Relaxed structures: Ga2SeTe2

In Ga2SeTe2, a fraction x of the Te atoms was replaced by S. Every composition used one cell of 10 atoms with 4 of these sites, and the atoms and the lattice relaxed.

Ga2SeTe2 (Cm), relaxed in BEEF-vdW (VASP):
{"group": "Cm", "cell": {"a": 7.391, "b": 12.395, "c": 4.216, "beta": 124.78}, "sites": [["Ga", "4b", 0.4997, 0.3449, 0.9996], ["Se", "2a", 0.2366, 0, 0.237], ["Te", "4b", 0.2157, 0.3453, 0.2157]]}

Ga4Se2Te3S (P1), relaxed in r2SCAN (our DFT code):
10
Lattice="5.9571 -2.0152 -2.8505 -6.0431 -2.0197 -3.0261 -0.083 4.0344 -5.8764" pbc="T T T"
Se -0.139 0.034 -10.392
Te -1.981 1.968 -7.579
Te 1.737 2.017 -7.574
Ga 1.762 -0.086 -5.91
Ga -2.091 -0.008 -5.814
Te 4.055 0.046 -4.57
S -4.011 0.002 -4.459
Se -0.125 -0.038 -4.496
Ga -4.152 -1.929 -3.078
Ga 4.13 -2.01 -2.924

Ga4Se2Te3S (P1), relaxed in PBEsol (our DFT code):
10
Lattice="5.8933 -1.9965 -2.7878 -5.9775 -2.0035 -2.9561 -0.0796 3.9977 -5.7426" pbc="T T T"
Se -0.13 0.02 -10.077
Te -1.899 1.947 -7.455
Te 1.667 1.998 -7.455
Ga 1.739 -0.08 -5.768
Ga -2.068 -0.006 -5.676
Te 4.069 0.051 -4.512
S -4.028 0.004 -4.395
Se -0.127 -0.035 -4.313
Ga -4.111 -1.916 -3.006
Ga 4.096 -1.993 -2.852

Ga4Se2Te3S (P1), relaxed in BEEF-vdW (VASP):
10
Lattice="6.0415 -2.0454 -2.8822 -6.1372 -2.0517 -3.0763 -0.0914 4.1006 -5.961" pbc="T T T"
Se -0.163 0.034 -10.528
Te -2.003 1.999 -7.703
Te 1.733 2.052 -7.692
Ga 1.786 -0.081 -5.982
Ga -2.129 -0.006 -5.894
Te 4.132 0.051 -4.643
S -4.09 0.003 -4.532
Se -0.135 -0.038 -4.539
Ga -4.217 -1.958 -3.123
Ga 4.182 -2.039 -2.962

Ga2SeTeS (Cc), relaxed in r2SCAN (our DFT code):
{"group": "Cc", "cell": {"a": 6.985, "b": 11.712, "c": 6.948, "beta": 111.65}, "sites": [["Ga", "4a", 0.2408, 0.0823, 0.4929], ["Ga", "4a", 0.2687, 0.4031, 0.501], ["S", "4a", 0.13, 0.078, 0.1278], ["Se", "4a", 0.133, 0.2462, 0.6186], ["Te", "4a", 0.1437, 0.4004, 0.0934]]}

Ga2SeTeS (Cc), relaxed in PBEsol (our DFT code):
{"group": "Cc", "cell": {"a": 6.867, "b": 11.573, "c": 6.848, "beta": 111.05}, "sites": [["Ga", "4a", 0.2413, 0.0827, 0.4942], ["Ga", "4a", 0.2676, 0.4034, 0.5008], ["S", "4a", 0.1339, 0.0826, 0.1257], ["Se", "4a", 0.1252, 0.2467, 0.6235], ["Te", "4a", 0.1481, 0.3948, 0.0896]]}

Ga2SeTeS (Cc), relaxed in BEEF-vdW (VASP):
{"group": "Cc", "cell": {"a": 7.083, "b": 11.884, "c": 7.054, "beta": 111.62}, "sites": [["Ga", "4a", 0.2407, 0.0825, 0.4944], ["Ga", "4a", 0.2683, 0.4038, 0.5], ["S", "4a", 0.1306, 0.0786, 0.1283], ["Se", "4a", 0.1318, 0.2469, 0.6193], ["Te", "4a", 0.1447, 0.3987, 0.0918]]}

Ga4Se2TeS3 (P1), relaxed in r2SCAN (our DFT code):
10
Lattice="5.8216 -1.909 -2.8543 -5.7716 -1.8992 -2.758 0.0433 3.811 -5.6145" pbc="T T T"
Se 0.101 0.016 -9.908
Te 1.793 1.899 -7.341
S -1.896 1.869 -7.097
Ga 1.943 -0.066 -5.637
Ga -1.849 0 -5.645
Se 0.034 -0.007 -4.265
S 3.882 0.037 -4.345
S -3.728 0.005 -4.215
Ga 4.025 -1.902 -3.004
Ga -3.855 -1.838 -2.793

Ga4Se2TeS3 (P1), relaxed in PBEsol (our DFT code):
10
Lattice="5.7577 -1.8926 -2.806 -5.7116 -1.8835 -2.7178 0.0399 3.7811 -5.5275" pbc="T T T"
Se 0.088 0.013 -9.692
Te 1.707 1.884 -7.271
S -1.832 1.851 -7.023
Ga -1.827 0 -5.55
Ga 1.926 -0.056 -5.544
S 3.895 0.041 -4.309
S -3.737 0.005 -4.181
Se 0.038 0.005 -4.136
Ga 3.977 -1.886 -2.951
Ga -3.82 -1.831 -2.747

Ga4Se2TeS3 (P1), relaxed in BEEF-vdW (VASP):
10
Lattice="5.9157 -1.9308 -2.9138 -5.8558 -1.9312 -2.7899 0.06 3.8659 -5.7066" pbc="T T T"
Se 0.133 0.012 -10.068
Te 1.823 1.933 -7.477
S -1.904 1.892 -7.208
Ga 1.987 -0.059 -5.736
Ga -1.866 -0.007 -5.727
S 3.955 0.04 -4.427
S -3.779 0.005 -4.28
Se 0.053 -0.008 -4.33
Ga 4.084 -1.926 -3.054
Ga -3.907 -1.864 -2.832
